Relaxed point defects in ZrTiNi2Ge2 (P-4m2)

Each is one defect in a periodic cell, named by the atoms that it adds and removes. Nearby atoms may have rearranged, and its site needn't be the most stable one. Unless it was free, the lattice is the bulk crystal's, which may come from another functional.

Ge in place of one Ni atom (Ge17Ni15Ti8Zr8, charge +2), loosely relaxed in r2SCAN:
48
Lattice="0 8.124 -5.7457 8.124 0 -5.7457 -8.124 0 -5.7457" pbc="T T T"
Ni 0.015 6.124 -15.768
Ge -0.018 7.986 -14.299
Ni -2.035 8.068 -12.984
Zr 0.06 3.996 -11.528
Ge -2.002 6.05 -11.498
Ge 2.02 6.084 -11.526
Ge 6.122 6.134 -11.498
Zr -4.047 8.111 -11.52
Zr 0.001 8.116 -11.482
Zr 4.037 8.099 -11.519
Ni 4.113 2.029 -9.989
Ni -4.047 6.105 -10.012
Ni 0.015 6.059 -10.023
Ni 4.076 6.076 -10.013
Ge -0.397 2.03 -9.716
Ti 2.099 2.029 -8.696
Ge -4.091 4.113 -8.655
Ti -6.058 6.097 -8.663
Ti 2.066 6.085 -8.663
Ge 4.032 8.069 -8.655
Ge 4.08 4.052 -8.641
Ge -0.019 4.198 -8.552
Ti -2.041 6.125 -8.628
Ti 6.082 6.058 -8.628
Ge 0.01 8.107 -8.638
Ti -2.428 2.029 -8.346
Ni 2.023 0.009 -7.301
Ni 2.024 4.049 -7.301
Ni -6.08 4.104 -7.305
Ni 2.045 8.077 -7.306
Ni 6.113 4.031 -7.247
Ni -2.035 4.114 -7.237
Ge -5.95 2.029 -5.899
Zr -8.064 0.062 -5.784
Ge 2.018 2.03 -5.811
Ge 5.967 2.029 -5.842
Zr -4.048 4.07 -5.774
Zr 4.037 4.083 -5.773
Ge 2.021 6.099 -5.781
Ge -2.019 2.03 -5.694
Zr 0.003 4.069 -5.736
Ni 0.016 2.03 -4.256
Ni 4.018 2.029 -4.296
Ge -4.045 0.007 -2.894
Ti -1.989 2.03 -2.913
Ti 2.05 2.029 -2.918
Ge 0.01 4.076 -2.891
Ni -2.011 0.027 -1.502

One Zr vacancy (Ge36Ni36Ti18Zr17, charge -4), relaxed in r2SCAN:
107
Lattice="-4.062 -12.1861 0 -8.124 8.124 -5.7457 4.062 4.062 -11.4914" pbc="T T T"
Ni -4.064 6.085 -15.733
Ni -4.061 10.124 -15.709
Ge -8.123 -0.002 -14.471
Ge -4.061 -4.062 -14.362
Ti -6.116 -2.016 -14.397
Ge -4.057 0 -14.364
Ti -6.116 2.009 -14.401
Ge -4.068 4.056 -14.365
Ti -6.092 6.095 -14.366
Ti -2.032 6.095 -14.367
Ge -4.061 8.125 -14.365
Ni -2.03 -4.051 -12.996
Ni -6.087 -0.004 -12.99
Ni -2.021 0.004 -12.987
Ni -6.091 4.064 -12.992
Ni -2.033 4.061 -12.995
Ni -6.092 8.118 -12.987
Ni -2.026 8.114 -12.99
Ge -1.942 -6.179 -11.491
Zr -4.04 -4.079 -11.494
Zr 0.003 -4.086 -11.491
Ge -6.083 -2.041 -11.5
Ge -2.013 -2.03 -11.488
Ge 2.03 -2.032 -11.49
Zr -8.122 -0.005 -11.521
Zr -4.059 -0.001 -11.496
Zr 0.023 0.019 -11.486
Ge -6.093 2.026 -11.501
Ge -2.023 2.036 -11.486
Ge 2.121 2.12 -11.488
Zr -4.061 4.063 -11.494
Zr 0.028 4.062 -11.492
Ge -6.095 6.094 -11.48
Ge -2.022 6.086 -11.489
Zr -4.062 8.124 -11.495
Ni -4.07 -6.093 -9.984
Ni 0.001 -6.066 -9.967
Ni -8.117 -2.034 -9.997
Ni -4.056 -2.033 -9.989
Ni 0.005 -2.025 -9.983
Ni -8.123 2.024 -9.999
Ni -4.062 2.029 -9.988
Ni -0.009 2.03 -9.979
Ni -4.059 6.09 -9.991
Ti -2.004 -6.113 -8.654
Ge -8.132 -4.062 -8.619
Ge -4.056 -4.068 -8.622
Ge 0.001 -4.067 -8.622
Ti -10.175 -2.056 -8.592
Ti -6.098 -2.034 -8.625
Ti -2.023 -2.031 -8.619
Ge -8.132 -0.009 -8.63
Ge -4.064 -0.002 -8.617
Ge 0.004 0.008 -8.604
Ti -6.1 2.029 -8.624
Ti -2.032 2.036 -8.612
Ti 2.056 2.049 -8.647
Ge -8.127 4.059 -8.62
Ge -4.074 4.066 -8.614
Ge -0.004 4.062 -8.616
Ti -6.115 6.118 -8.586
Ti -2.037 6.096 -8.617
Ni -10.127 -4.065 -7.273
Ni -6.09 -4.061 -7.252
Ni -10.153 0.007 -7.256
Ni -6.097 -0.005 -7.251
Ni -6.096 4.047 -7.252
Ni -2.033 -8.125 -7.245
Ni -2.031 -4.056 -7.247
Ni -2.034 0.002 -7.244
Ni -2.042 4.064 -7.242
Ge -2.031 -6.096 -5.756
Zr -8.146 -0.017 -5.751
Zr -4.063 -8.126 -5.748
Ge -6.104 -6.086 -5.743
Zr -8.153 -4.062 -5.749
Zr -4.063 -4.06 -5.749
Zr 0 -4.062 -5.75
Ge -10.246 -2.12 -5.748
Ge -6.103 -2.036 -5.745
Ge -2.031 -2.026 -5.735
Zr -4.067 0.002 -5.743
Zr -0.001 0.004 -5.723
Ge -6.113 2.028 -5.745
Ge -2.043 2.039 -5.731
Ge 2.03 2.031 -5.744
Zr -8.128 4.087 -5.744
Zr -4.089 4.08 -5.744
Ge -6.185 6.18 -5.745
Ni -8.116 -6.095 -4.239
Ni -4.061 -6.088 -4.249
Ni -8.113 -2.031 -4.241
Ni -4.065 -2.031 -4.246
Ni 0.001 -2.034 -4.249
Ni -4.072 2.031 -4.246
Ni -0.002 2.032 -4.247
Ge -4.063 -8.122 -2.874
Ti -6.091 -6.089 -2.873
Ti -2.03 -6.093 -2.878
Ge -4.054 -4.056 -2.87
Ti -6.088 -2.029 -2.871
Ge -4.057 0.002 -2.868
Ti -2.008 -2.005 -2.84
Ge -0.001 0.001 -2.766
Ti -2.015 2.01 -2.841
Ni -2.032 -4.072 -1.507
Ni -2.056 0.002 -1.525

Ni in place of one Ge atom (Ge35Ni37Ti18Zr18, charge -4), relaxed in r2SCAN:
108
Lattice="-4.062 -12.1861 0 -8.124 8.124 -5.7457 4.062 4.062 -11.4914" pbc="T T T"
Ni -4.065 6.083 -15.741
Ni -4.051 10.164 -15.735
Ti -6.09 2.027 -14.513
Ti -6.092 -2.01 -14.383
Ge -8.138 0.002 -14.355
Ge -4.043 0 -14.357
Ge -4.043 4.061 -14.364
Ti -6.086 6.073 -14.388
Ti -2.033 6.095 -14.371
Ge -4.06 8.124 -14.371
Ti -1.986 2.032 -14.331
Ni -2.021 -4.069 -12.986
Ni -6.088 -0.017 -13.001
Ni -2.007 -0.014 -12.97
Ni -6.089 4.069 -13.013
Ni -2.008 4.074 -12.977
Ni -6.089 8.12 -12.999
Ni -2.03 8.129 -12.999
Ge -2.03 -6.088 -11.467
Zr 0.109 -4.17 -11.492
Zr -4.058 -4.06 -11.493
Ge -1.989 -2.065 -11.484
Ge -6.092 -2.033 -11.489
Zr -8.122 -0.006 -11.497
Zr -4.055 -0.013 -11.5
Zr 0.025 0.004 -11.484
Ge -6.088 2.023 -11.54
Ge -2.018 2.029 -11.478
Ge 2.073 2.074 -11.482
Zr -4.061 4.051 -11.509
Zr 0.018 4.069 -11.482
Ge -6.089 6.09 -11.51
Ge -2.032 6.095 -11.491
Zr -4.063 8.129 -11.491
Ge -10.162 -2.029 -11.443
Ni -4.09 -6.088 -9.979
Ni -8.115 -2.034 -9.983
Ni -4.066 -2.034 -9.983
Ni 0.013 -2.042 -9.992
Ni -8.111 2.04 -10.017
Ni -4.054 2.018 -9.994
Ni 0.007 2.033 -9.977
Ni -4.053 6.075 -10.01
Ni -0.122 -6.095 -9.893
Ti -6.093 6.048 -8.653
Ti -6.111 -6.084 -8.607
Ti -2.079 -6.091 -8.583
Ge -8.134 -4.075 -8.625
Ge -4.086 -4.053 -8.612
Ge -0.013 -4.065 -8.619
Ti -6.123 -2.031 -8.6
Ti -2.028 -2.032 -8.625
Ge -8.13 0.014 -8.628
Ge -4.071 -0.007 -8.617
Ge 0.005 -0.008 -8.617
Ti -6.098 2.013 -8.634
Ti -2.032 2.029 -8.617
Ti 2.042 2.034 -8.613
Ge -4.064 4.046 -8.626
Ge -8.121 4.06 -8.63
Ge -0.014 4.06 -8.606
Ti -10.153 -2.029 -8.467
Ni -10.156 -4.187 -7.34
Ni -2.031 0.005 -7.252
Ni -10.155 0.126 -7.341
Ni -6.094 4.027 -7.257
Ni -2.051 -8.137 -7.227
Ni -6.115 -4.054 -7.242
Ni -2.052 -4.046 -7.239
Ni -6.104 -0.01 -7.247
Ni -2.045 4.057 -7.246
Zr 0.004 -4.063 -5.77
Zr -8.231 -0.106 -5.75
Ge -6.096 6.088 -5.764
Zr -4.083 -8.117 -5.732
Ge -6.142 -6.058 -5.743
Ge -2.041 -6.089 -5.744
Zr -12.075 -3.953 -5.742
Zr -8.236 -3.953 -5.745
Zr -4.082 -4.048 -5.747
Ni -10.152 -2.031 -5.748
Ge -6.097 -2.026 -5.724
Ge -2.032 -2.025 -5.747
Zr -4.068 0.003 -5.747
Zr 0.003 0.007 -5.744
Ge -6.13 1.992 -5.747
Ge -2.039 2.031 -5.736
Zr -8.12 4.063 -5.745
Zr -4.078 4.059 -5.744
Ni -4.082 -6.074 -4.256
Ni -0.003 -2.04 -4.268
Ni -8.136 -6.086 -4.247
Ni -8.001 -2.032 -4.15
Ni -4.034 -2.02 -4.237
Ni -4.058 2.031 -4.237
Ni -0.011 2.033 -4.234
Ge -8.119 -8.118 -2.871
Ge -4.062 -8.106 -2.873
Ti -6.098 -6.093 -2.871
Ti -2.03 -6.045 -2.907
Ge -4.054 -4.052 -2.868
Ti -2.012 -2.01 -2.87
Ge -4.041 0.012 -2.862
Ge 0.006 -0.008 -2.877
Ti -2.007 2.037 -2.854
Ni -2.02 -4.029 -1.504
Ni -2.011 0.018 -1.491
Ge -2.026 -6.089 -0.019

One Ti vacancy (Ge36Ni36Ti17Zr18, charge -4), relaxed in r2SCAN:
107
Lattice="-4.062 -12.1861 0 -8.124 8.124 -5.7457 4.062 4.062 -11.4914" pbc="T T T"
Zr -8.114 0.012 -17.221
Ni -4.051 6.102 -15.741
Ni -4.072 10.143 -15.739
Ti -6.096 -2.002 -14.362
Ge -8.082 0.041 -14.362
Ge -4.106 0.041 -14.364
Ti -2.064 2.031 -14.37
Ge -4.106 4.018 -14.366
Ti -6.091 6.063 -14.363
Ti -2.044 6.082 -14.37
Ge -4.063 8.123 -14.364
Ge -0.01 8.122 -14.365
Ni -2.04 -4.062 -12.999
Ni -2.02 -0.01 -12.991
Ni -2.019 4.07 -12.993
Ni -6.09 8.134 -12.987
Ni -2.032 8.111 -12.991
Ni -6.092 -0.104 -12.944
Ni -6.093 4.163 -12.946
Ge -6.093 2.029 -11.574
Ge -2.044 -6.092 -11.497
Zr -4.064 -4.062 -11.494
Zr 0.006 -4.071 -11.475
Ge -10.151 -2.025 -11.479
Ge -6.093 -2.042 -11.478
Ge -2.032 -2.032 -11.489
Ge 2.03 -2.032 -11.49
Zr -8.112 0.007 -11.506
Zr -4.072 0.008 -11.511
Zr 0 0.001 -11.492
Ge -2.033 2.031 -11.493
Ge 2.034 2.036 -11.489
Zr -8.111 4.052 -11.51
Zr -4.072 4.051 -11.513
Zr 0 4.064 -11.493
Ge -6.092 6.103 -11.479
Ge -2.038 6.088 -11.49
Zr -4.061 8.125 -11.492
Ni -4.073 -6.095 -9.989
Ni -0.1 -6.093 -10.036
Ni -8.126 -2.038 -9.979
Ni -4.056 -2.039 -9.983
Ni -0.008 -2.019 -9.99
Ni -8.128 2.03 -9.977
Ni -4.053 2.03 -9.977
Ni 0.003 2.033 -9.987
Ni -4.057 6.096 -9.981
Ti -1.999 -6.092 -8.62
Ge -8.125 -4.062 -8.61
Ge -4.056 -4.067 -8.618
Ge 0.04 -4.102 -8.618
Ti -10.156 -2.028 -8.599
Ti -6.091 -2.031 -8.621
Ti -2.018 -2.041 -8.619
Ge -8.124 -0.002 -8.618
Ge -4.057 -0.003 -8.627
Ge 0.009 0 -8.616
Ti -6.093 2.029 -8.642
Ti -2.026 2.03 -8.623
Ti 2.045 2.042 -8.617
Ge -8.123 4.061 -8.626
Ge -4.062 4.061 -8.626
Ge 0.004 4.065 -8.616
Ti -6.093 6.094 -8.622
Ti -2.031 6.094 -8.62
Ni -10.156 -4.067 -7.26
Ni -6.088 -4.07 -7.254
Ni -10.157 0.004 -7.261
Ni -6.085 0.002 -7.259
Ni -6.092 4.06 -7.255
Ni -2.042 -8.133 -7.241
Ni -2.042 -4.053 -7.243
Ni -2.026 0.003 -7.246
Ni -2.031 4.06 -7.248
Ge -6.083 -2.031 -5.757
Zr -4.063 -0.003 -5.752
Ge -6.098 2.024 -5.754
Zr -4.066 4.062 -5.75
Zr -4.062 -8.122 -5.743
Ge -6.1 -6.09 -5.742
Ge -2.03 -6.092 -5.743
Zr -8.135 -4.051 -5.73
Zr -4.064 -4.06 -5.747
Ge -10.156 -2.03 -5.659
Ge -2.024 -2.034 -5.746
Zr -8.133 -0.012 -5.735
Zr 0.005 0.001 -5.745
Ge -2.031 2.031 -5.744
Zr -8.123 4.062 -5.748
Ge -6.095 6.095 -5.744
Ni -8.02 -2.034 -4.294
Ni -8.116 -6.108 -4.247
Ni -4.065 -6.093 -4.242
Ni -4.049 -2.031 -4.246
Ni -0.003 -2.025 -4.236
Ni -4.06 2.027 -4.25
Ni -0.004 2.032 -4.24
Ge -4.07 -8.121 -2.863
Ti -6.108 -6.081 -2.871
Ti -2.033 -6.092 -2.874
Ge -4.067 -4.059 -2.872
Ti -2.031 -2.029 -2.875
Ge -4.067 -0.003 -2.876
Ge -0.003 0.003 -2.864
Ti -2.036 2.033 -2.868
Ni -2.03 -4.059 -1.507
Ni -2.036 -0.003 -1.508

Ge in place of one Ti atom (Ge37Ni36Ti17Zr18, charge -2), relaxed in r2SCAN:
108
Lattice="-4.062 -12.1861 0 -8.124 8.124 -5.7457 4.062 4.062 -11.4914" pbc="T T T"
Ni -4.054 6.105 -15.742
Ni -4.068 10.142 -15.743
Ti -6.095 -2.021 -14.367
Ge -8.145 -0.025 -14.362
Ge -4.042 -0.024 -14.365
Ge -6.087 2.028 -14.366
Ti -2.04 2.033 -14.364
Ge -4.042 4.084 -14.365
Ti -6.092 6.082 -14.368
Ti -2.018 6.106 -14.366
Ge -4.062 8.124 -14.365
Ni -2.03 -4.068 -12.992
Ni -6.09 -0.043 -12.973
Ni -2.02 -0.007 -12.989
Ni -6.092 4.102 -12.973
Ni -2.014 4.071 -12.988
Ni -6.094 8.121 -12.992
Ni -2.027 8.122 -12.992
Ge -2.026 -6.092 -11.484
Zr -4.06 -4.06 -11.491
Zr 0.004 -4.064 -11.488
Ge -6.093 -2.029 -11.494
Ge -2.031 -2.029 -11.487
Zr -8.12 0.004 -11.494
Zr -4.065 0.004 -11.495
Zr 0.001 0.004 -11.493
Ge -6.095 2.031 -11.456
Ge -2.031 2.033 -11.489
Ge 2.032 2.032 -11.488
Zr -8.122 4.059 -11.495
Zr -4.063 4.059 -11.497
Zr 0.007 4.065 -11.488
Ge -6.093 6.09 -11.495
Ge -2.03 6.093 -11.49
Zr -4.06 8.124 -11.497
Ni -4.062 -6.092 -9.987
Ni -0.039 -6.094 -10.005
Ni -8.12 -2.035 -9.991
Ni -4.065 -2.029 -9.987
Ni -0.007 -2.018 -9.995
Ni -8.133 2.03 -9.969
Ni -4.051 2.032 -9.972
Ni -0.003 2.031 -9.988
Ni -4.059 6.093 -9.99
Ti -2.019 -6.091 -8.617
Ge -8.123 -4.063 -8.62
Ge -4.062 -4.058 -8.615
Ge -0.025 -4.038 -8.615
Ti -10.153 -2.031 -8.64
Ti -6.096 -2.028 -8.619
Ti -2.046 -2.017 -8.618
Ge -8.124 -0.002 -8.618
Ge -4.067 0.004 -8.617
Ge -0.003 -0.004 -8.618
Ti -6.094 2.031 -8.601
Ti -2.03 2.033 -8.617
Ti 2.019 2.018 -8.619
Ge -8.124 4.061 -8.619
Ge -4.062 4.063 -8.619
Ge 0.001 4.063 -8.615
Ti -6.093 6.086 -8.629
Ti -2.031 6.095 -8.621
Ni -10.154 -4.073 -7.273
Ni -6.094 -4.066 -7.253
Ni -10.156 0.008 -7.268
Ni -2.046 -8.133 -7.241
Ni -2.046 -4.057 -7.239
Ni -6.092 0 -7.247
Ni -2.033 0.005 -7.247
Ni -6.091 4.063 -7.248
Ni -2.031 4.063 -7.25
Ge -10.154 -2.031 -5.778
Zr -4.066 -8.124 -5.746
Ge -6.095 -6.092 -5.747
Ge -2.033 -6.093 -5.742
Zr -12.178 -4.059 -5.745
Zr -8.13 -4.06 -5.747
Zr -4.067 -4.059 -5.746
Ge -6.097 -2.031 -5.744
Ge -2.035 -2.033 -5.747
Zr -8.128 -0.004 -5.746
Zr -4.064 -0.002 -5.746
Zr 0.001 -0.005 -5.748
Ge -6.093 2.03 -5.741
Ge -2.031 2.029 -5.746
Ge 2.03 2.032 -5.748
Zr -8.124 4.062 -5.749
Zr -4.061 4.06 -5.749
Ge -6.093 6.092 -5.747
Ni -8.117 -6.108 -4.25
Ni -8.074 -2.037 -4.261
Ni -4.061 -6.094 -4.244
Ni -4.057 -2.03 -4.239
Ni -0.002 -2.032 -4.242
Ni -4.053 2.027 -4.244
Ni -0.004 2.028 -4.246
Ge -4.062 -8.127 -2.871
Ti -6.082 -6.104 -2.873
Ti -2.035 -6.088 -2.874
Ge -4.063 -4.06 -2.872
Ti -2.03 -2.029 -2.874
Ge -4.062 -0.001 -2.87
Ge -0.002 0 -2.872
Ti -2.028 2.03 -2.869
Ge -4.061 4.062 -2.872
Ni -2.031 -4.059 -1.504
Ni -2.03 -0.001 -1.502
Ge -2.032 -6.093 0

Ge in place of one Zr atom (Ge37Ni36Ti18Zr17, charge -2), relaxed in r2SCAN:
108
Lattice="-4.062 -12.1861 0 -8.124 8.124 -5.7457 4.062 4.062 -11.4914" pbc="T T T"
Ni -4.056 6.096 -15.729
Ni -4.058 10.17 -15.746
Ti -6.1 -2.02 -14.381
Ge -8.125 -0.001 -14.378
Ge -4.059 0.002 -14.364
Ti -6.097 2.022 -14.384
Ge -4.06 4.061 -14.364
Ti -6.091 6.094 -14.372
Ti -2.025 6.099 -14.363
Ge -4.062 8.144 -14.375
Ni -2.034 -4.046 -12.999
Ni -6.088 0 -12.991
Ni -2.029 0.001 -12.995
Ni -6.094 4.061 -13.001
Ni -2.022 4.064 -12.995
Ni -6.088 8.121 -12.998
Ni -2.035 8.128 -12.998
Ge -2.02 -6.101 -11.488
Zr -4.067 -4.056 -11.495
Zr 0.002 -4.07 -11.497
Ge -6.095 -2.029 -11.493
Ge -2.032 -2.035 -11.491
Zr -8.125 -0.002 -11.487
Zr -4.062 0.002 -11.495
Zr -0.003 -0.006 -11.491
Ge -6.093 2.03 -11.495
Ge -2.028 2.032 -11.486
Ge 2.045 2.04 -11.486
Zr -4.061 4.064 -11.496
Zr 0.01 4.062 -11.488
Ge -6.094 6.093 -11.489
Ge -2.03 6.097 -11.486
Zr -4.066 8.127 -11.495
Ni -4.078 -6.09 -9.983
Ni 0.002 -6.113 -10.003
Ni -8.124 -2.034 -9.985
Ni -4.064 -2.029 -9.987
Ni 0 -2.038 -9.985
Ni -8.122 2.031 -9.991
Ni -4.063 2.032 -9.99
Ni -0.015 2.024 -9.983
Ni -4.066 6.093 -9.989
Ti -2.024 -6.103 -8.64
Ge -8.148 -4.062 -8.609
Ge -4.065 -4.065 -8.621
Ge 0 -4.085 -8.633
Ti -10.167 -2.039 -8.604
Ti -6.097 -2.032 -8.62
Ti -2.029 -2.037 -8.624
Ge -8.125 -0.001 -8.617
Ge -4.062 -0.001 -8.618
Ge 0.001 0 -8.619
Ti -6.092 2.03 -8.622
Ti -2.034 2.032 -8.619
Ti 2.038 2.041 -8.636
Ge -8.124 4.061 -8.622
Ge -4.065 4.064 -8.62
Ge -0.002 4.062 -8.618
Ti -6.106 6.098 -8.604
Ti -2.038 6.098 -8.62
Ni -2.029 -4.064 -7.253
Ni -10.149 0.013 -7.254
Ni -2.033 -0.004 -7.251
Ni -6.089 4.045 -7.253
Ni -2.032 4.063 -7.25
Ni -2.034 -8.124 -7.243
Ni -10.169 -4.067 -7.232
Ni -6.097 -4.06 -7.248
Ni -6.088 -0.004 -7.249
Zr 0.001 -4.064 -5.755
Zr 0.003 0.001 -5.756
Zr -4.062 -8.123 -5.749
Ge -6.096 -6.089 -5.746
Ge -2.031 -6.095 -5.75
Zr -8.133 -4.06 -5.743
Zr -4.061 -4.059 -5.749
Ge -10.171 -2.041 -5.748
Ge -6.095 -2.031 -5.742
Ge -2.028 -2.032 -5.741
Zr -8.119 0.006 -5.745
Zr -4.058 -0.001 -5.744
Ge -6.094 2.03 -5.742
Ge -2.029 2.03 -5.74
Ge 2.028 2.033 -5.745
Zr -8.125 4.069 -5.75
Zr -4.059 4.058 -5.745
Ge -6.108 6.101 -5.748
Ge -8.119 8.12 -5.746
Ni 0.003 -2.037 -4.255
Ni 0 2.033 -4.251
Ni -8.114 -6.096 -4.243
Ni -4.061 -6.09 -4.246
Ni -8.106 -2.025 -4.239
Ni -4.057 -2.029 -4.24
Ni -4.057 2.025 -4.236
Ge -8.123 -8.121 -2.872
Ge -4.062 -8.122 -2.875
Ti -6.092 -6.088 -2.877
Ti -2.03 -6.091 -2.876
Ge -4.058 -4.06 -2.871
Ti -6.081 -2.027 -2.868
Ti -2.015 -2.024 -2.857
Ge -4.035 0 -2.86
Ge 0.002 0 -2.858
Ti -2.018 2.026 -2.853
Ni -2.033 -4.075 -1.507
Ni -2.009 0 -1.485
Ge -2.03 -6.093 0.001

Ni in place of one Ti atom (Ge36Ni37Ti17Zr18, charge -4), relaxed in r2SCAN:
108
Lattice="-4.062 -12.1861 0 -8.124 8.124 -5.7457 4.062 4.062 -11.4914" pbc="T T T"
Ge -6.093 6.093 -17.233
Ni -4.048 6.104 -15.736
Ni -4.064 10.143 -15.743
Ti -6.09 -2.018 -14.36
Ge -8.127 -0.004 -14.362
Ge -4.096 0.034 -14.362
Ti -2.063 2.032 -14.362
Ge -4.095 4.025 -14.363
Ti -6.084 6.082 -14.359
Ti -2.041 6.085 -14.365
Ge -4.06 8.125 -14.36
Ge -0.009 8.119 -14.359
Ni -7.159 2.03 -13.57
Ni -2.043 -4.068 -12.993
Ni -2.021 -0.011 -12.985
Ni -2.018 4.072 -12.988
Ni -6.09 8.136 -12.983
Ni -2.031 8.112 -12.984
Ni -6.074 -0.124 -12.947
Ni -6.073 4.185 -12.948
Ge -2.045 -6.093 -11.482
Zr -4.066 -4.061 -11.485
Zr 0 -4.067 -11.486
Ge -10.154 -2.021 -11.471
Ge -6.101 -2.034 -11.475
Ge -2.033 -2.034 -11.485
Zr -8.116 0.034 -11.506
Zr -4.066 -0.002 -11.499
Zr -0.001 0.001 -11.486
Ge -6.089 2.032 -11.469
Ge -2.031 2.032 -11.488
Ge 2.032 2.037 -11.485
Zr -8.116 4.028 -11.51
Zr -4.063 4.065 -11.501
Zr -0.001 4.065 -11.486
Ge -6.099 6.097 -11.477
Ge -2.036 6.092 -11.484
Zr -4.063 8.128 -11.488
Ni -0.092 -6.093 -10.056
Ni -4.07 -6.094 -9.981
Ni -8.126 -2.03 -9.978
Ni -4.059 -2.039 -9.978
Ni -0.002 -2.019 -9.992
Ni -4.039 2.031 -9.974
Ni 0.003 2.033 -9.982
Ni -4.057 6.1 -9.979
Ni -8.145 2.031 -9.933
Ti -6.092 -6.091 -8.613
Ti -1.988 -6.092 -8.592
Ge -8.126 -4.057 -8.609
Ge -4.061 -4.067 -8.611
Ge -0.004 -4.056 -8.617
Ti -10.158 -2.028 -8.601
Ti -6.094 -2.028 -8.617
Ti -2.024 -2.04 -8.608
Ge -8.129 -0.005 -8.608
Ge -4.056 -0.002 -8.619
Ge 0.007 0.002 -8.612
Ti -6.1 2.029 -8.631
Ti -2.026 2.033 -8.619
Ti 2.04 2.045 -8.608
Ge -8.129 4.066 -8.616
Ge -4.062 4.064 -8.62
Ge -0.001 4.066 -8.609
Ti -6.093 6.091 -8.622
Ni -10.157 -4.068 -7.262
Ni -10.162 0 -7.254
Ni -6.086 0.001 -7.25
Ni -6.091 4.06 -7.25
Ni -2.063 -8.146 -7.228
Ni -6.094 -4.067 -7.25
Ni -2.062 -4.037 -7.229
Ni -2.027 0.005 -7.241
Ni -2.036 4.06 -7.242
Ge -6.087 -2.029 -5.751
Zr -4.071 -8.123 -5.735
Ge -6.103 -6.09 -5.737
Ge -2.047 -6.092 -5.722
Zr -12.179 -4.054 -5.744
Zr -8.135 -4.051 -5.729
Zr -4.073 -4.059 -5.738
Ge -10.155 -2.031 -5.667
Ge -2.025 -2.035 -5.737
Zr -8.133 -0.01 -5.732
Zr -4.063 -0.005 -5.746
Zr 0.004 0.001 -5.742
Ge -6.097 2.024 -5.747
Ge -2.034 2.029 -5.739
Zr -8.122 4.063 -5.745
Zr -4.066 4.06 -5.745
Ge -6.092 6.094 -5.746
Ni -8.03 -2.034 -4.283
Ni -8.116 -6.11 -4.244
Ni -4.076 -6.094 -4.231
Ni -4.055 -2.03 -4.238
Ni -0.004 -2.03 -4.236
Ni -4.06 2.026 -4.245
Ni -0.011 2.029 -4.233
Ge -4.073 -8.124 -2.862
Ti -6.111 -6.084 -2.865
Ti -2.04 -6.091 -2.861
Ge -4.07 -4.058 -2.866
Ti -2.033 -2.03 -2.872
Ge -4.068 -0.002 -2.869
Ge -0.005 -0.001 -2.867
Ti -2.038 2.031 -2.864
Ni -2.035 -4.054 -1.497
Ni -2.037 -0.001 -1.505
